Relaxed surfaces of Bi12GaO20 (I23)

Miller indices refer to the conventional cell with roughly a = 10.1 Å. A slab's termination, or an adsorbate's site, needn't be the most stable one. Unless it was free, the lattice is the bulk crystal's, which may come from another functional.

A (332) slab (60 Bi, 5 Ga and 100 O atoms), relaxed in r2SCAN with the first 66 atoms held:
165
Lattice="14.3218 0 0 0 16.7938 0 0 0 26.3269" pbc="T T F"
Ga 7.161 6.107 11.227
O 9.056 10.178 11.29
O 5.482 1.943 11.359
Bi 5.988 9.57 11.39
O 7.997 0.215 11.491
O 0 10.362 11.548
Bi 1.173 3.856 11.635
O 5.637 7.081 11.686
O 8.684 7.081 11.686
O 0 13.591 11.743
Bi 12.135 2.128 11.94
O 2.751 5.889 12.048
Bi 2.186 13.286 12.022
O 4.646 14.146 11.997
O 7.161 4.483 12.145
Bi 10.676 5.575 12.096
O 12.427 4.166 12.168
O 8.84 12.72 12.249
O 11.591 14.045 12.188
Bi 1.013 0.127 12.294
Bi 6.148 0.072 12.412
O 0 2.108 12.353
O 2.731 2.74 12.42
Bi 4.819 3.574 12.45
Bi 10.806 11.019 12.422
O 9.676 2.656 12.62
O 2.725 8.944 12.564
O 11.597 8.944 12.564
O 4.41 11.182 12.694
Bi 9.503 14.599 12.813
O 13.485 16.302 12.991
Bi 1.329 7.29 13.082
Bi 5.832 12.871 13.118
Ga 0 10.687 13.386
O 1.895 14.758 13.449
O 12.643 6.523 13.518
Bi 13.148 14.15 13.549
O 0.836 4.796 13.65
O 7.161 14.942 13.707
Bi 8.334 8.437 13.794
O 1.524 11.661 13.845
O 12.798 11.661 13.845
O 7.161 1.378 13.902
Bi 4.974 6.709 14.099
Bi 9.347 1.072 14.181
O 11.807 1.932 14.156
O 9.912 10.469 14.207
O 4.43 1.831 14.347
O 5.266 8.747 14.327
O 0 9.063 14.304
Bi 3.515 10.156 14.255
O 1.679 0.506 14.408
Bi 8.174 4.707 14.453
O 7.161 6.688 14.513
Bi 13.309 4.652 14.571
O 9.892 7.32 14.579
Bi 11.98 8.154 14.609
Bi 3.646 15.6 14.582
O 4.436 13.524 14.723
O 9.885 13.524 14.723
O 2.515 7.237 14.779
O 11.571 15.762 14.854
Bi 2.342 2.385 14.972
O 6.325 4.088 15.15
Bi 8.49 11.87 15.241
Bi 12.993 0.657 15.277
O 0.036 9.273 6.645
Bi 0.822 11.31 7.307
O 0.096 4.469 7.418
O 0.648 0.478 7.46
Bi 12.397 9.23 7.651
Bi 2.084 3.962 7.876
O 11.416 4.385 7.857
Bi 1.253 7.852 7.872
O 13.152 11.173 8.021
Bi 10.907 1.872 8.122
O 8.765 3.243 8.185
O 1.954 9.84 8.33
O 11.646 16.673 8.313
Bi 9.442 5.136 8.45
O 4.411 2.587 8.455
O 4.54 6.4 8.462
Bi 1.243 15.51 8.506
O 3.269 16.249 8.487
Bi 5.643 4.546 8.563
O 13.602 7.705 8.661
Ga 0.04 1.423 8.869
Bi 13.098 4.703 8.991
O 12.86 14.093 9.111
O 12.846 2.459 9.189
O 0.956 12.293 9.242
O 1.425 2.591 9.366
O 2.075 5.413 9.365
O 7.341 5.551 9.485
Bi 8.248 16.067 9.599
O 7.156 8.983 9.724
O 11.791 9.481 9.743
Bi 3.785 1.181 9.8
Bi 4.543 14.583 9.801
O 10.042 1.434 9.96
Bi 9.142 8.53 10.035
O 0.122 16.697 10.008
O 1.854 7.939 10.115
Bi 11.972 15.65 10.112
O 5.412 16.458 10.13
O 4.301 8.949 10.238
Bi 13.402 12.29 10.155
Bi 8.143 12.403 10.234
O 7.175 14.321 10.153
Bi 3.668 6.628 10.317
O 9.863 14.939 10.272
O 9.891 4.423 10.426
O 4.696 4.631 10.47
O 11.449 6.689 10.539
O 2.487 14.835 10.503
Bi 2.402 9.98 10.587
Bi 8.498 2.742 10.853
O 6.31 11.744 10.894
Bi 12.947 8.226 10.953
Ga 7.161 15.21 15.529
O 9.012 2.605 15.581
Bi 5.978 1.597 15.719
O 0.022 2.618 15.751
O 5.651 16.24 15.822
O 8.707 16.173 15.85
O 7.897 9.105 15.882
O 5.564 11.064 15.875
Bi 1.279 12.917 15.95
O 0.024 5.986 15.974
Bi 11.967 11.313 16.012
O 4.842 6.536 16.345
O 7.063 13.53 16.27
Bi 5.919 9.091 16.441
Bi 0.814 9.289 16.444
Bi 10.415 14.879 16.369
O 2.843 15.007 16.427
Bi 2.181 5.842 16.477
O 11.56 6.502 16.54
O 8.75 5.294 16.609
O 2.91 11.847 16.589
O 12.387 13.304 16.566
O 14.287 11.276 16.676
Bi 4.841 12.924 16.727
O 2.861 1.302 16.779
O 11.54 1.267 16.842
Bi 9.596 7.136 16.8
O 9.891 11.753 16.753
Bi 10.718 3.317 16.964
Bi 5.938 4.906 17.127
O 13.305 8.596 17.061
O 4.425 3.548 17.242
Bi 1.43 16.367 17.425
Ga 14.191 3.016 17.57
O 12.801 4.22 17.617
Bi 13.388 6.524 17.802
O 1.441 7.247 17.774
O 0.696 14.155 17.93
O 1.514 3.657 18.094
O 12.33 15.648 18.108
Bi 13.1 13.784 18.514
O 13.832 1.504 18.552
Bi 3.056 2.304 18.639
O 10.435 2.6 18.843
Bi 11.901 0.901 18.958
O 2.354 0.236 19.121

A (310) slab (48 Bi, 4 Ga and 80 O atoms), relaxed in r2SCAN with the first 66 atoms held:
132
Lattice="10.127 0 0 -5.0635 16.0122 0 0 0 29.1446" pbc="T T F"
O 6.141 2.521 11.608
O 2.527 15.744 11.653
O 6.99 5.639 11.753
O 5.216 11.586 11.855
O -2.527 15.647 11.943
O 6.417 8.663 12.118
O 3.71 8.953 12.214
O -1.927 10.826 12.206
Bi 1.861 1.559 12.307
O 3.986 4.565 12.29
Bi 5.173 6.8 12.305
Bi 8.266 1.489 12.516
O -0.153 6.037 12.489
Bi -0.11 12.086 12.46
Bi 1.769 8.49 12.772
Bi -1.769 8.699 12.841
Ga 5.064 3.202 12.971
Bi 3.294 13.718 13.101
Bi -3.294 13.927 13.171
Bi 8.266 4.916 13.426
O 9.974 0.368 13.453
Bi 4.954 10.332 13.482
Bi 1.861 4.846 13.635
Bi 0.11 15.617 13.637
O 3.986 1.84 13.652
O 3.137 11.591 13.737
O -1.354 13.464 13.728
O 1.354 13.754 13.825
O 2.537 6.77 13.999
O 0.153 10.832 14.087
O 6.99 0.765 14.19
O 6.141 3.884 14.334
O 7.591 6.673 14.289
O 6.141 12.128 14.811
O -2.537 9.339 14.855
O -3.137 15.247 14.955
O 0.153 5.181 15.058
O 2.537 9.242 15.145
O 1.354 2.258 15.32
O 8.773 2.548 15.417
O 3.137 4.421 15.408
Bi 0.11 0.395 15.508
Bi 1.861 11.166 15.51
O 3.986 14.173 15.492
Bi 4.954 5.681 15.662
Bi -1.861 11.097 15.718
O -0.153 15.644 15.691
Bi 6.833 2.086 15.974
Bi 3.294 2.294 16.044
Ga 5.064 12.81 16.174
Bi -1.769 7.313 16.303
Bi 1.769 7.522 16.373
Bi -1.861 14.523 16.629
Bi -0.11 3.927 16.685
O -0.153 9.975 16.656
Bi 5.173 9.213 16.839
Bi 1.861 14.454 16.837
O 8.2 5.186 16.939
O 3.71 7.059 16.93
O 3.986 11.447 16.855
O 6.417 7.349 17.027
O 7.6 0.365 17.202
O 5.216 4.427 17.29
O -3.137 10.373 17.392
O 2.527 0.269 17.492
O -3.986 13.491 17.536
Bi 6.965 1.671 7.468
O 7.718 3.449 8.117
Bi 0.086 13.081 8.3
O 2.054 12.436 8.612
O 5.327 1.864 8.722
O 2.228 5.858 8.707
O 8.353 0.914 8.844
O 1.637 9.434 8.925
O 6.081 12.748 8.976
O -1.481 14.94 8.982
O 1.076 14.925 9.074
Bi 3.114 7.648 9.196
Bi -0.299 2.559 9.344
O -0.715 11.457 9.483
Bi -3.387 14.587 9.744
Bi 3.02 14.745 9.773
Ga 0.14 9.828 9.913
Bi 6.67 4.094 10.127
Bi 3.239 4.286 10.074
Bi 2.915 11.153 10.066
Bi 4.679 0.5 10.188
O 4.617 6.473 10.325
Bi 0.109 6.159 10.414
Bi -3.256 11.267 10.426
O 3.005 1.949 10.461
O -0.795 8.44 10.63
O 8.658 3.711 10.666
O 1.288 4.225 10.754
O 0.056 1.269 10.946
O 1.911 7.232 10.967
O -2.547 13.175 11.098
O 2.537 13.04 11.156
O 1.276 10.488 11.327
O 1.276 5.525 17.817
O 7.58 2.838 18.046
O 2.537 2.972 17.989
O 1.911 8.78 18.178
O 0.056 14.743 18.199
O 1.288 11.787 18.391
O -0.795 7.572 18.515
O -1.469 12.302 18.479
Bi 6.872 4.745 18.718
Bi 0.109 9.853 18.731
O 3.005 14.063 18.684
O 4.617 9.54 18.82
Bi -3.457 11.919 19.017
Bi 4.679 15.512 18.957
Bi 2.915 4.859 19.079
Bi 3.239 11.726 19.071
Ga 0.14 6.184 19.232
Bi 3.02 1.267 19.372
Bi 6.74 1.426 19.401
O -0.715 4.555 19.662
Bi -0.299 13.453 19.8
Bi 3.114 8.364 19.948
O 1.076 1.087 20.071
O 8.646 1.072 20.162
O 6.081 3.264 20.168
O 1.637 6.578 20.22
O -1.775 15.098 20.3
O 2.228 10.154 20.438
O 5.327 14.148 20.423
O 2.054 3.576 20.532
Bi 0.086 2.931 20.844
O -2.409 12.563 21.027
Bi -3.162 14.341 21.676

A (210) slab (60 Bi, 5 Ga and 100 O atoms), relaxed in r2SCAN with the first 77 atoms held:
165
Lattice="10.127 0 0 0 22.6447 0 0 0 27.8938" pbc="T T F"
Bi 5.173 14.978 11.532
O 5.216 2.866 11.602
O 3.71 5.522 11.618
O 9.974 14.197 11.606
O 6.417 16.849 11.61
Ga 5.064 11.322 11.682
O 3.71 17.122 11.747
O 6.417 5.796 11.755
Bi 5.173 7.667 11.833
O 9.974 8.448 11.759
O 5.216 19.779 11.763
O 8.2 18.977 12.003
O 2.527 1.279 12.151
O 3.986 9.877 12.164
Bi 1.769 16.585 12.233
Bi 8.358 16.782 12.331
O 7.6 1.143 12.425
Bi 8.266 12.954 12.375
Bi 10.017 20.189 12.432
O 1.077 4.047 12.501
O 6.99 8.738 12.544
Bi 1.861 12.856 12.572
Bi 6.925 2.996 13.057
O 1.927 7.114 13.085
O 6.141 11.804 13.128
O 2.537 14.709 13.205
Bi 4.954 18.307 13.197
Bi 3.202 2.897 13.254
Bi 3.294 21.714 13.298
Bi 6.833 21.911 13.397
O 9.05 5.974 13.465
O 7.591 14.572 13.478
O 3.137 19.519 13.627
Bi 0.11 8.184 13.796
Ga 0 4.529 13.947
O 4.911 7.403 13.87
O 1.354 10.055 13.874
O 0.153 18.717 13.866
O 8.773 21.374 13.883
O 4.911 1.655 14.023
O 8.773 10.329 14.011
O 0.153 12.986 14.028
O 1.354 21.647 14.02
Bi 0.11 0.874 14.097
O 3.137 12.184 14.267
O 9.05 3.084 14.429
O 7.591 17.131 14.416
Bi 6.833 9.792 14.497
Bi 3.202 6.161 14.64
Bi 3.294 9.989 14.596
Bi 4.954 13.395 14.697
O 2.537 16.994 14.689
O 1.927 1.944 14.808
Bi 6.925 6.062 14.836
O 6.141 19.898 14.766
O 6.99 0.32 15.35
Bi 1.861 18.847 15.322
O 1.077 5.011 15.392
O 7.6 7.915 15.469
Bi 10.017 11.514 15.461
Bi 8.266 18.749 15.518
Bi 8.358 14.921 15.563
O 2.527 7.779 15.743
Bi 1.769 15.117 15.661
O 3.986 21.826 15.73
O 8.2 12.725 15.891
O 9.974 0.61 16.135
Bi 5.173 1.391 16.061
O 6.417 3.262 16.139
O 5.216 11.924 16.131
O 3.71 14.58 16.147
Ga 5.064 20.38 16.211
O 3.71 3.536 16.275
O 5.216 6.192 16.292
O 6.417 14.854 16.284
O 9.974 17.506 16.288
Bi 5.173 16.725 16.362
O 2.324 14.531 7.786
Bi 1.98 3.709 8.25
Bi 0.434 11.291 8.195
O 8.773 22.642 8.221
O 1.672 17.981 8.522
O 1.918 20.866 8.508
Bi 3.148 16.243 8.555
O 2.538 10.671 8.832
O 2.835 5.413 8.979
Bi 6.775 12.733 9.041
Bi 3.318 12.81 8.951
O 8.78 12.307 9.071
Bi 0.217 21.783 9.131
O 1.405 0.943 9.272
O 0.036 9.709 9.423
O 9.377 19.885 9.437
O 0.352 3.963 9.503
O 4.704 14.925 9.521
Ga 0.179 18.26 9.534
O 1.271 12.764 9.585
Bi 0.053 14.712 9.579
O 3.284 2.885 9.682
Bi 2.913 19.584 9.943
Bi 7.635 0.635 10.057
O 7.647 7.746 10.058
O 9.288 16.863 10.067
Bi 3.254 0.698 10.214
Bi 4.875 4.43 10.235
O 2.776 7.985 10.239
O 6.165 11.099 10.187
O 1.931 15.588 10.257
Bi 6.871 19.42 10.396
O 6.737 21.513 10.542
Bi 8.303 9.523 10.831
Bi 1.954 9.77 10.767
O 7.03 13.921 10.765
Bi 1.849 6.232 10.864
O 9.45 22.518 10.875
O 1.317 18.74 11.038
Bi 0.07 2.694 11.127
O 3.916 12.708 11.116
Bi 8.419 6.024 11.214
O 2.493 21.359 11.158
O 8.29 3.654 11.401
O 8.29 5.404 16.493
Bi 8.419 3.034 16.679
O 2.493 10.343 16.735
Bi 0.07 6.364 16.767
O 3.916 18.994 16.778
O 1.317 12.962 16.856
Bi 1.849 2.825 17.03
O 9.45 9.184 17.019
O 7.03 17.781 17.129
Bi 1.954 21.933 17.127
Bi 8.303 22.18 17.063
O 6.737 10.19 17.352
Bi 6.871 12.282 17.498
O 1.931 16.115 17.637
O 2.776 1.073 17.655
Bi 4.875 4.628 17.658
Bi 3.254 8.36 17.68
O 6.165 20.603 17.706
O 7.647 1.311 17.836
Bi 7.635 8.423 17.837
O 9.288 14.839 17.826
Bi 2.913 12.119 17.95
O 3.284 6.173 18.212
Bi 0.053 16.99 18.315
O 1.271 18.939 18.309
O 0.352 5.095 18.39
Ga 0.179 13.442 18.359
O 4.704 16.777 18.373
O 9.377 11.817 18.456
O 0.036 21.993 18.471
O 1.405 8.115 18.622
Bi 0.217 9.92 18.763
O 8.78 19.395 18.823
O 2.835 3.644 18.915
Bi 3.318 18.893 18.943
Bi 6.775 18.97 18.852
O 2.538 21.032 19.062
Bi 3.148 15.46 19.339
O 1.918 10.836 19.385
O 1.672 13.722 19.372
Bi 1.98 5.349 19.644
O 8.773 9.061 19.673
Bi 0.434 20.412 19.699
O 2.324 17.171 20.108
